Relaxed structures: Pnma ZrPtGe(001) on F-43m CdTe(100)

5 cells of ZrPtGe(001) on 6 of CdTe(100), with [100] along [001]; the film is strained by −1.5% and −2.2% in the plane and +1.8% along its normal. The learned potential PET-MAD placed the film on the substrate, for up to three pairs of terminations. DFT then relaxed up to 6 Å on each side of the interface, with the rest of the substrate held and the rest of the film rigid, and the same atoms of each slab alone.

The interface (42 Cd, 30 Ge, 30 Pt, 42 Te and 30 Zr atoms), relaxed in r2SCAN+rVV10:
174
Lattice="4.6152 4.6152 0 -13.8457 13.8457 0 0 0 48" pbc="T T F"
Te -0.024 2.299 6.882
Te -4.64 6.915 6.882
Te -9.255 11.53 6.882
Cd 0.013 4.02 8.943
Cd -4.602 8.635 8.943
Cd -9.217 13.25 8.943
Cd 0.002 0.595 8.953
Cd -4.614 5.21 8.953
Cd -9.229 9.825 8.953
Te -2.304 4.622 10.467
Te 2.309 4.622 10.478
Te -6.919 9.237 10.467
Te -2.306 9.238 10.478
Te -11.534 13.852 10.467
Te -6.921 13.853 10.478
Cd -2.283 6.926 12.122
Cd 2.286 6.935 12.124
Cd -6.898 11.541 12.122
Cd -2.329 11.551 12.124
Cd -11.514 16.157 12.122
Cd -6.944 16.166 12.124
Te 0 2.308 13.744
Te -4.615 6.923 13.744
Te 0 6.923 13.744
Te -9.23 11.538 13.744
Te -4.615 11.538 13.744
Te -9.23 16.153 13.744
Cd 0 0 15.376
Cd -4.615 4.615 15.376
Cd 0 4.615 15.376
Cd -9.23 9.23 15.376
Cd -4.615 9.23 15.376
Cd -9.23 13.846 15.376
Te -2.308 4.615 17.008
Te 2.308 4.615 17.008
Te -6.923 9.23 17.008
Te -2.308 9.23 17.008
Te -11.538 13.846 17.008
Te -6.923 13.846 17.008
Cd -2.308 2.308 18.639
Cd 2.308 2.308 18.639
Cd -6.923 6.923 18.639
Cd -2.308 6.923 18.639
Cd -11.538 11.538 18.639
Cd -6.923 11.538 18.639
Te 0 2.308 20.271
Te -4.615 6.923 20.271
Te 0 6.923 20.271
Te -9.23 11.538 20.271
Te -4.615 11.538 20.271
Te -9.23 16.153 20.271
Cd 0 0 21.903
Cd -4.615 4.615 21.903
Cd 0 4.615 21.903
Cd -9.23 9.23 21.903
Cd -4.615 9.23 21.903
Cd -9.23 13.846 21.903
Te -2.308 4.615 23.535
Te 2.308 4.615 23.535
Te -6.923 9.23 23.535
Te -2.308 9.23 23.535
Te -11.538 13.846 23.535
Te -6.923 13.846 23.535
Cd 2.127 6.948 25.142
Cd -11.473 11.563 25.147
Cd -2.501 11.57 25.073
Cd 2.278 2.292 25.206
Cd -2.154 6.883 25.181
Cd -6.83 11.506 25.202
Te -4.687 6.946 26.433
Te -0.154 2.163 26.708
Te -9.182 11.412 26.845
Te -9.158 16.122 26.788
Te -4.576 11.713 26.922
Te 0.022 6.768 26.994
Cd -3.582 9.2 28.015
Cd -0.708 9.292 28.321
Cd -8.811 13.738 28.368
Cd 4.264 4.511 28.531
Cd -0.019 4.217 28.665
Cd -9.115 9.357 28.838
Te -6.238 9.071 29.198
Te -3.013 6.194 29.28
Te -11.603 14.751 29.276
Pt 1.01 2.747 30.817
Pt -4.255 8.082 30.771
Pt -7.303 10.93 30.798
Pt -1.316 5.067 30.876
Ge -2.476 9.858 30.93
Pt -9.803 13.537 30.858
Ge 2.967 4.344 30.98
Ge 0.272 7.087 31.018
Ge -5.433 12.626 31.001
Ge -8.059 15.408 30.988
Zr -1.663 2.453 31.632
Zr -4.414 5.13 31.558
Zr -7.264 7.917 31.57
Zr -10.018 10.81 31.642
Zr -12.771 13.475 31.556
Zr -4.866 10.31 32.542
Zr -2.064 7.511 32.587
Zr -7.657 13.105 32.639
Zr -10.42 15.876 32.588
Zr 0.736 4.806 32.681
Ge -4.846 7.551 33.1
Ge -7.622 10.335 33.149
Ge 0.718 2.034 33.163
Ge -2.057 4.816 33.217
Ge -10.405 13.133 33.211
Pt 3.535 4.857 33.535
Pt -2.036 10.377 33.53
Pt -4.809 13.167 33.506
Pt 0.767 7.623 33.568
Pt -7.578 15.926 33.56
Pt -1.105 2.981 34.594
Pt -3.91 5.763 34.594
Pt -6.655 8.519 34.572
Pt -9.433 11.285 34.586
Pt -12.216 14.061 34.61
Ge -1.082 8.565 35.01
Ge -3.854 11.342 34.988
Ge -6.611 14.104 35.034
Ge -9.398 16.87 35.019
Ge 1.718 5.808 35.058
Zr -3.796 8.626 35.445
Zr 1.756 3.096 35.49
Zr -1.001 5.87 35.507
Zr -6.554 11.392 35.474
Zr -9.32 14.17 35.494
Zr -0.546 0.789 36.561
Zr -3.315 3.558 36.561
Zr -6.084 6.328 36.561
Zr -8.853 9.097 36.561
Zr -11.622 11.866 36.561
Ge -0.624 3.483 37.044
Ge -3.393 6.253 37.044
Ge -6.162 9.022 37.044
Ge -8.931 11.791 37.044
Ge -11.7 14.56 37.044
Pt 1.166 5.271 37.453
Pt -1.603 8.04 37.453
Pt -4.372 10.81 37.453
Pt -7.142 13.579 37.453
Pt -9.911 16.348 37.453
Pt 1.199 2.536 38.526
Pt -1.57 5.305 38.526
Pt -4.339 8.074 38.526
Pt -7.108 10.843 38.526
Pt -9.878 13.612 38.526
Ge 2.989 4.324 38.837
Ge 0.22 7.094 38.837
Ge -2.549 9.863 38.837
Ge -5.318 12.632 38.837
Ge -8.088 15.401 38.837
Zr -1.607 2.496 39.514
Zr -4.376 5.265 39.514
Zr -7.145 8.034 39.514
Zr -9.914 10.803 39.514
Zr -12.683 13.572 39.514
Zr 0.638 4.74 40.458
Zr -2.131 7.509 40.458
Zr -4.901 10.278 40.458
Zr -7.67 13.047 40.458
Zr -10.439 15.817 40.458
Ge 0.738 2.069 41.134
Ge -2.031 4.838 41.134
Pt 3.538 4.88 41.142
Ge -4.801 7.607 41.134
Pt 0.769 7.649 41.142
Ge -7.57 10.376 41.134
Pt -2 10.419 41.142
Ge -10.339 13.145 41.134
Pt -4.769 13.188 41.142
Pt -7.538 15.957 41.142

The strained slab of Pnma ZrPtGe(001) alone (30 Ge, 30 Pt and 30 Zr atoms), relaxed in r2SCAN+rVV10:
90
Lattice="4.6152 4.6152 0 -13.8457 13.8457 0 0 0 24" pbc="T T F"
Pt 1.227 2.548 6.897
Ge 3.048 4.369 6.901
Pt -1.542 5.317 6.898
Ge 0.279 7.138 6.901
Pt -4.311 8.086 6.897
Ge -2.49 9.907 6.901
Pt -7.08 10.855 6.897
Ge -5.259 12.676 6.901
Pt -9.849 13.625 6.898
Ge -8.029 15.445 6.901
Zr -1.641 2.45 7.567
Zr -4.41 5.218 7.567
Zr -7.179 7.988 7.567
Zr -9.948 10.757 7.567
Zr -12.717 13.526 7.567
Zr 0.714 4.804 8.551
Zr -2.055 7.573 8.551
Zr -4.824 10.342 8.551
Zr -7.593 13.111 8.551
Zr -10.363 15.881 8.551
Ge 0.696 2.017 9.198
Ge -2.073 4.786 9.198
Ge -4.842 7.555 9.198
Ge -7.612 10.324 9.198
Ge -10.381 13.093 9.198
Pt 3.511 4.832 9.474
Pt 0.742 7.601 9.474
Pt -2.027 10.37 9.473
Pt -4.796 13.14 9.473
Pt -7.565 15.909 9.474
Pt -1.13 2.959 10.556
Pt -3.9 5.729 10.556
Pt -6.669 8.498 10.556
Pt -9.438 11.267 10.556
Pt -12.207 14.036 10.556
Ge 1.695 5.785 10.99
Ge -1.074 8.554 10.99
Ge -3.843 11.323 10.99
Ge -6.612 14.092 10.99
Ge -9.382 16.861 10.99
Zr 1.765 3.086 11.467
Zr -1.004 5.855 11.467
Zr -3.773 8.624 11.467
Zr -6.543 11.393 11.467
Zr -9.312 14.163 11.467
Zr -0.54 0.781 12.532
Zr -3.309 3.55 12.532
Zr -6.078 6.319 12.532
Zr -8.847 9.088 12.532
Zr -11.616 11.857 12.532
Ge -0.617 3.475 13.015
Ge -3.386 6.244 13.015
Ge -6.155 9.013 13.015
Ge -8.925 11.782 13.015
Ge -11.694 14.551 13.015
Pt 1.172 5.262 13.425
Pt -1.597 8.032 13.425
Pt -4.366 10.801 13.425
Pt -7.135 13.57 13.425
Pt -9.904 16.339 13.425
Pt 1.205 2.527 14.497
Pt -1.564 5.296 14.497
Pt -4.333 8.065 14.497
Pt -7.102 10.834 14.497
Pt -9.871 13.603 14.497
Ge 2.995 4.316 14.809
Ge 0.226 7.085 14.809
Ge -2.543 9.854 14.809
Ge -5.312 12.623 14.809
Ge -8.081 15.392 14.809
Zr -1.6 2.487 15.486
Zr -4.369 5.256 15.486
Zr -7.139 8.025 15.486
Zr -9.908 10.794 15.486
Zr -12.677 13.563 15.486
Zr 0.644 4.731 16.43
Zr -2.125 7.5 16.43
Zr -4.894 10.27 16.43
Zr -7.663 13.039 16.43
Zr -10.433 15.808 16.43
Ge 0.744 2.06 17.105
Ge -2.025 4.829 17.105
Pt 3.545 4.872 17.114
Ge -4.794 7.598 17.105
Pt 0.775 7.641 17.114
Ge -7.563 10.367 17.105
Pt -1.994 10.41 17.114
Ge -10.333 13.136 17.105
Pt -4.763 13.179 17.114
Pt -7.532 15.948 17.114

The interface (42 Cd, 30 Ge, 30 Pt, 42 Te and 30 Zr atoms), relaxed in r2SCAN+rVV10:
174
Lattice="4.6152 4.6152 0 -13.8457 13.8457 0 0 0 48" pbc="T T F"
Te -0.024 2.299 6.799
Te -4.64 6.915 6.799
Te -9.255 11.53 6.799
Cd 0.002 0.595 8.87
Cd 0.013 4.02 8.86
Cd -4.614 5.21 8.87
Cd -4.602 8.635 8.86
Cd -9.229 9.825 8.87
Cd -9.217 13.25 8.86
Te -2.304 4.622 10.384
Te 2.309 4.622 10.395
Te -6.919 9.237 10.384
Te -2.306 9.238 10.395
Te -11.534 13.852 10.384
Te -6.921 13.853 10.395
Cd -2.283 6.926 12.04
Cd 2.286 6.935 12.041
Cd -6.898 11.541 12.04
Cd -2.329 11.551 12.041
Cd -11.514 16.157 12.04
Cd -6.944 16.166 12.041
Te 0 2.308 13.662
Te -4.615 6.923 13.662
Te 0 6.923 13.662
Te -9.23 11.538 13.662
Te -4.615 11.538 13.662
Te -9.23 16.153 13.662
Cd 0 0 15.293
Cd -4.615 4.615 15.293
Cd 0 4.615 15.293
Cd -9.23 9.23 15.293
Cd -4.615 9.23 15.293
Cd -9.23 13.846 15.293
Te -2.308 4.615 16.925
Te 2.308 4.615 16.925
Te -6.923 9.23 16.925
Te -2.308 9.23 16.925
Te -11.538 13.846 16.925
Te -6.923 13.846 16.925
Cd -2.308 2.308 18.557
Cd 2.308 2.308 18.557
Cd -6.923 6.923 18.557
Cd -2.308 6.923 18.557
Cd -11.538 11.538 18.557
Cd -6.923 11.538 18.557
Te 0 2.308 20.188
Te -4.615 6.923 20.188
Te 0 6.923 20.188
Te -9.23 11.538 20.188
Te -4.615 11.538 20.188
Te -9.23 16.153 20.188
Cd 0 0 21.82
Cd -4.615 4.615 21.82
Cd 0 4.615 21.82
Cd -9.23 9.23 21.82
Cd -4.615 9.23 21.82
Cd -9.23 13.846 21.82
Te -2.308 4.615 23.452
Te 2.308 4.615 23.452
Te -6.923 9.23 23.452
Te -2.308 9.23 23.452
Te -11.538 13.846 23.452
Te -6.923 13.846 23.452
Cd 2.239 6.97 25.011
Cd -7.2 16.168 25.015
Cd -2.313 6.894 25.145
Cd -6.855 11.535 25.127
Cd -2.425 11.567 25.072
Cd -11.534 16.115 25.085
Te -9.42 11.582 26.526
Te -0.062 2.385 26.579
Te -4.738 6.737 26.734
Te 0.05 6.894 26.743
Te -4.594 11.306 26.831
Te -9.294 15.906 26.831
Cd 3.633 4.593 27.714
Cd -4.96 13.844 28
Cd 0.772 4.499 28.339
Cd -1.009 9.063 28.278
Cd -9.343 13.463 28.622
Cd -4.545 8.56 28.812
Te -1.999 5.263 29.381
Te -7.207 10.678 29.371
Te -12.38 14.182 29.531
Pt 2.7 4.387 30.244
Pt -2.718 9.861 30.25
Pt -0.211 7.118 30.313
Pt -5.598 12.598 30.329
Pt -8.489 15.348 30.353
Ge -6.291 14.767 31.022
Pt -8.375 12.661 31.139
Pt -0.001 4.408 31.181
Ge 1.918 6.396 31.222
Pt -2.912 7.227 31.189
Pt -5.42 9.844 31.184
Ge -0.723 9.233 31.328
Pt -11.087 15.615 31.261
Ge -3.597 11.789 31.38
Ge -9.291 17.313 31.488
Zr -11.052 12.72 31.821
Zr -0.061 1.697 31.905
Zr -8.348 9.857 31.906
Zr -2.798 4.366 31.972
Zr -5.582 7.22 31.981
Zr -8.782 14.905 33.028
Zr 2.196 3.947 33.059
Zr -0.544 6.676 33.057
Zr -3.263 9.416 33.069
Zr -6.096 12.233 33.076
Ge -8.8 12.203 33.543
Ge -0.494 3.955 33.57
Ge -3.258 6.708 33.566
Ge -6.009 9.523 33.561
Ge -11.549 15.041 33.589
Pt 2.304 6.748 33.849
Pt -6.021 15.038 33.76
Pt -8.724 17.857 33.841
Pt -0.449 9.517 33.895
Pt -3.214 12.304 33.896
Pt 0.44 2.122 34.967
Pt -2.315 4.891 34.985
Pt -5.089 7.665 34.965
Pt -7.857 10.419 34.978
Pt -10.605 13.181 34.952
Ge 3.3 4.953 35.4
Ge 0.525 7.718 35.406
Ge -2.249 10.499 35.415
Ge -5.025 13.28 35.4
Ge -7.779 16.038 35.384
Zr 0.582 5.017 35.87
Zr -2.187 7.786 35.87
Zr -4.956 10.555 35.87
Zr -7.725 13.324 35.87
Zr -10.494 16.093 35.87
Zr -1.75 2.681 36.971
Zr -4.519 5.45 36.971
Zr -7.288 8.219 36.971
Zr -10.057 10.988 36.971
Zr -12.826 13.757 36.971
Ge 0.965 2.628 37.389
Ge -1.804 5.397 37.389
Ge -4.573 8.166 37.389
Ge -7.342 10.936 37.389
Ge -10.111 13.705 37.389
Pt 2.793 4.455 37.847
Pt 0.024 7.224 37.847
Pt -2.745 9.993 37.847
Pt -5.514 12.762 37.847
Pt -8.283 15.531 37.847
Pt 0.063 4.494 38.765
Pt -2.707 7.263 38.765
Pt -5.476 10.033 38.765
Pt -8.245 12.802 38.765
Pt -11.014 15.571 38.765
Ge 1.891 6.321 39.478
Ge -0.878 9.09 39.478
Ge -3.648 11.859 39.478
Ge -6.417 14.629 39.478
Ge -9.186 17.398 39.478
Zr -0.012 1.648 39.816
Zr -2.781 4.417 39.816
Zr -5.551 7.186 39.816
Zr -8.32 9.955 39.816
Zr -11.089 12.724 39.816
Zr 2.149 3.807 40.643
Zr -0.62 6.577 40.643
Zr -3.389 9.346 40.643
Zr -6.158 12.115 40.643
Zr -8.927 14.884 40.643
Ge -0.466 3.964 41.306
Ge -3.235 6.733 41.306
Ge -6.004 9.502 41.306
Ge -8.773 12.271 41.306
Ge -11.543 15.04 41.306

The strained slab of Pnma ZrPtGe(001) alone (30 Ge, 30 Pt and 30 Zr atoms), relaxed in r2SCAN+rVV10:
90
Lattice="4.6152 4.6152 0 -13.8457 13.8457 0 0 0 24" pbc="T T F"
Pt 2.429 4.241 6.551
Pt -0.34 7.011 6.551
Pt -3.109 9.78 6.551
Pt -5.878 12.549 6.551
Pt -8.648 15.319 6.551
Ge 1.908 6.489 7.133
Ge -0.861 9.259 7.133
Ge -3.63 12.028 7.133
Ge -6.4 14.797 7.133
Ge -9.168 17.567 7.133
Pt -0.173 4.409 7.39
Pt -2.942 7.177 7.39
Pt -5.712 9.947 7.39
Pt -8.48 12.716 7.39
Pt -11.25 15.485 7.39
Zr -0.132 1.681 8.028
Zr -2.901 4.449 8.028
Zr -5.67 7.219 8.028
Zr -8.44 9.988 8.028
Zr -11.208 12.757 8.028
Zr 2.092 3.904 9.138
Zr -0.677 6.674 9.138
Zr -3.446 9.443 9.138
Zr -6.215 12.212 9.138
Zr -8.985 14.981 9.138
Ge -0.665 3.916 9.736
Ge -3.434 6.685 9.736
Ge -6.204 9.454 9.736
Ge -8.973 12.224 9.736
Ge -11.742 14.993 9.736
Pt 2.119 6.701 9.852
Pt -0.65 9.47 9.852
Pt -3.419 12.239 9.852
Pt -6.188 15.008 9.852
Pt -8.957 17.777 9.852
Pt 0.298 2.11 11.111
Pt -2.471 4.879 11.111
Pt -5.241 7.648 11.111
Pt -8.01 10.417 11.111
Pt -10.779 13.186 11.111
Ge 3.146 4.959 11.507
Ge 0.377 7.728 11.507
Ge -2.392 10.498 11.507
Ge -5.161 13.267 11.507
Ge -7.93 16.036 11.507
Zr 0.434 5.017 11.997
Zr -2.336 7.786 11.997
Zr -5.105 10.555 11.997
Zr -7.874 13.324 11.997
Zr -10.643 16.094 11.997
Zr -1.898 2.681 13.098
Zr -4.668 5.45 13.098
Zr -7.437 8.22 13.098
Zr -10.206 10.989 13.098
Zr -12.975 13.758 13.098
Ge 0.816 2.629 13.516
Ge -1.953 5.398 13.516
Ge -4.722 8.167 13.516
Ge -7.491 10.936 13.516
Ge -10.26 13.705 13.516
Pt 2.645 4.455 13.974
Pt -0.124 7.225 13.974
Pt -2.893 9.994 13.974
Pt -5.663 12.763 13.974
Pt -8.432 15.532 13.974
Pt -0.086 4.495 14.892
Pt -2.855 7.264 14.892
Pt -5.624 10.033 14.892
Pt -8.393 12.802 14.892
Pt -11.163 15.571 14.892
Ge 1.742 6.322 15.605
Ge -1.027 9.091 15.605
Ge -3.796 11.86 15.605
Ge -6.565 14.629 15.605
Ge -9.335 17.398 15.605
Zr -0.161 1.648 15.944
Zr -2.93 4.418 15.944
Zr -5.699 7.187 15.944
Zr -8.468 9.956 15.944
Zr -11.238 12.725 15.944
Zr 2.001 3.808 16.77
Zr -0.768 6.577 16.77
Zr -3.537 9.346 16.77
Zr -6.307 12.115 16.77
Zr -9.076 14.884 16.77
Ge -0.615 3.964 17.433
Ge -3.384 6.733 17.433
Ge -6.153 9.503 17.433
Ge -8.922 12.272 17.433
Ge -11.691 15.041 17.433

The interface (42 Cd, 30 Ge, 30 Pt, 42 Te and 30 Zr atoms), relaxed in r2SCAN+rVV10:
174
Lattice="4.6152 4.6152 0 -13.8457 13.8457 0 0 0 46.08" pbc="T T F"
Cd 2.305 2.304 6.848
Cd -2.311 6.919 6.848
Cd -6.926 11.534 6.848
Te -0.323 2.311 6.884
Te -4.938 6.926 6.884
Te 0.319 6.923 6.88
Te -9.553 11.541 6.884
Te -4.296 11.539 6.88
Te -8.912 16.154 6.88
Cd 0 0.001 8.56
Cd -4.615 4.616 8.56
Cd 0 4.618 8.564
Cd -9.23 9.232 8.56
Cd -4.615 9.233 8.564
Cd -9.23 13.849 8.564
Te -2.309 4.63 10.211
Te 2.308 4.602 10.21
Te -6.925 9.245 10.211
Te -2.307 9.217 10.21
Te -6.922 13.833 10.21
Te -11.54 13.861 10.211
Cd -2.308 2.308 11.836
Cd 2.308 2.308 11.836
Cd -6.923 6.923 11.836
Cd -2.308 6.923 11.836
Cd -11.538 11.538 11.836
Cd -6.923 11.538 11.836
Te 0 2.308 13.467
Te -4.615 6.923 13.467
Te 0 6.923 13.467
Te -9.23 11.538 13.467
Te -4.615 11.538 13.467
Te -9.23 16.153 13.467
Cd 0 0 15.099
Cd -4.615 4.615 15.099
Cd 0 4.615 15.099
Cd -9.23 9.23 15.099
Cd -4.615 9.23 15.099
Cd -9.23 13.846 15.099
Te -2.308 4.615 16.731
Te 2.308 4.615 16.731
Te -6.923 9.23 16.731
Te -2.308 9.23 16.731
Te -11.538 13.846 16.731
Te -6.923 13.846 16.731
Cd -2.308 2.308 18.363
Cd 2.308 2.308 18.363
Cd -6.923 6.923 18.363
Cd -2.308 6.923 18.363
Cd -11.538 11.538 18.363
Cd -6.923 11.538 18.363
Te 0 2.308 19.994
Te -4.615 6.923 19.994
Te 0 6.923 19.994
Te -9.23 11.538 19.994
Te -4.615 11.538 19.994
Te -9.23 16.153 19.994
Cd 0 0 21.626
Cd -4.615 4.615 21.626
Cd 0 4.615 21.626
Cd -9.23 9.23 21.626
Cd -4.615 9.23 21.626
Cd -9.23 13.846 21.626
Te 2.296 4.81 23.036
Te -2.302 4.919 23.26
Te -6.876 9.136 23.296
Te -6.95 13.709 23.305
Te -11.501 13.909 23.29
Te -2.318 9.163 23.369
Cd -2.299 2.516 24.588
Cd 2.015 2.684 24.719
Cd -7.374 16.076 24.714
Cd -6.467 11.399 24.963
Cd -2.173 11.386 25.081
Cd -2.291 7.049 25.344
Te -0.088 1.708 26.199
Te -9.558 16.779 26.333
Te 0.316 6.694 26.428
Cd -10.602 14.227 26.545
Te -4.271 12.455 26.602
Te -4.58 6.203 26.981
Te -10.37 11.336 27.142
Cd -0.882 4.31 27.349
Cd -6.132 10.105 27.474
Pt -0.174 2.096 28.848
Pt -3.021 4.935 28.909
Pt -5.716 7.743 28.864
Pt -8.501 10.527 28.889
Pt -11.296 13.215 28.938
Ge 1.614 3.992 29.099
Ge -3.884 9.531 29.107
Ge -1.277 6.802 29.212
Ge -6.759 12.367 29.154
Ge -9.531 15.03 29.22
Zr 1.412 6.754 29.46
Zr -9.535 17.708 29.538
Zr -1.232 9.496 29.632
Zr -4.042 12.242 29.568
Zr -6.848 14.992 29.693
Zr -0.748 4.441 30.699
Zr -6.279 9.99 30.728
Zr -11.852 15.528 30.727
Zr -3.553 7.231 30.766
Zr -9.068 12.711 30.781
Ge -0.773 1.684 31.186
Ge -6.301 7.249 31.216
Ge -9.042 9.968 31.233
Ge -3.517 4.455 31.258
Ge -11.848 12.762 31.287
Pt 2.089 4.527 31.593
Pt -3.457 10.068 31.623
Pt -0.685 7.284 31.67
Pt -6.216 12.806 31.657
Pt -9.017 15.581 31.697
Pt -2.538 2.667 32.682
Pt -5.331 5.434 32.674
Pt -8.073 8.199 32.7
Pt -10.848 10.949 32.685
Pt -13.639 13.754 32.681
Ge 0.285 5.464 33.108
Ge -2.504 8.25 33.127
Ge -5.261 11.004 33.13
Ge -8.034 13.771 33.133
Ge -10.827 16.57 33.122
Zr 0.311 2.751 33.543
Zr -2.441 5.53 33.565
Zr -5.216 8.289 33.559
Zr -7.987 11.06 33.566
Zr -10.755 13.839 33.578
Zr 2.642 5.076 34.654
Zr -0.128 7.845 34.654
Zr -2.897 10.614 34.654
Zr -5.666 13.384 34.654
Zr -8.435 16.153 34.654
Ge -2.051 3.155 35.137
Ge -4.82 5.924 35.137
Ge -7.589 8.693 35.137
Ge -10.359 11.462 35.137
Ge -13.128 14.232 35.137
Pt -0.262 4.943 35.547
Pt -3.031 7.712 35.547
Pt -5.8 10.481 35.547
Pt -8.569 13.25 35.547
Pt -11.338 16.02 35.547
Pt -0.229 2.207 36.619
Pt -2.998 4.976 36.619
Pt -5.767 7.745 36.619
Pt -8.536 10.515 36.619
Pt -11.305 13.284 36.619
Ge 1.561 3.996 36.931
Ge -1.208 6.765 36.931
Ge -3.977 9.534 36.931
Ge -6.746 12.303 36.931
Ge -9.515 15.073 36.931
Zr 1.581 6.782 37.608
Zr -1.188 9.552 37.608
Zr -3.957 12.321 37.608
Zr -6.727 15.09 37.608
Zr -9.496 17.859 37.608
Zr -0.79 4.412 38.551
Zr -3.559 7.181 38.551
Zr -6.328 9.95 38.551
Zr -9.097 12.719 38.551
Zr -11.867 15.488 38.551
Ge -0.69 1.74 39.227
Ge -3.459 4.51 39.227
Pt 2.111 4.552 39.235
Ge -6.228 7.279 39.227
Pt -0.659 7.321 39.235
Ge -8.997 10.048 39.227
Pt -3.428 10.09 39.235
Ge -11.767 12.817 39.227
Pt -6.197 12.859 39.235
Pt -8.966 15.629 39.235
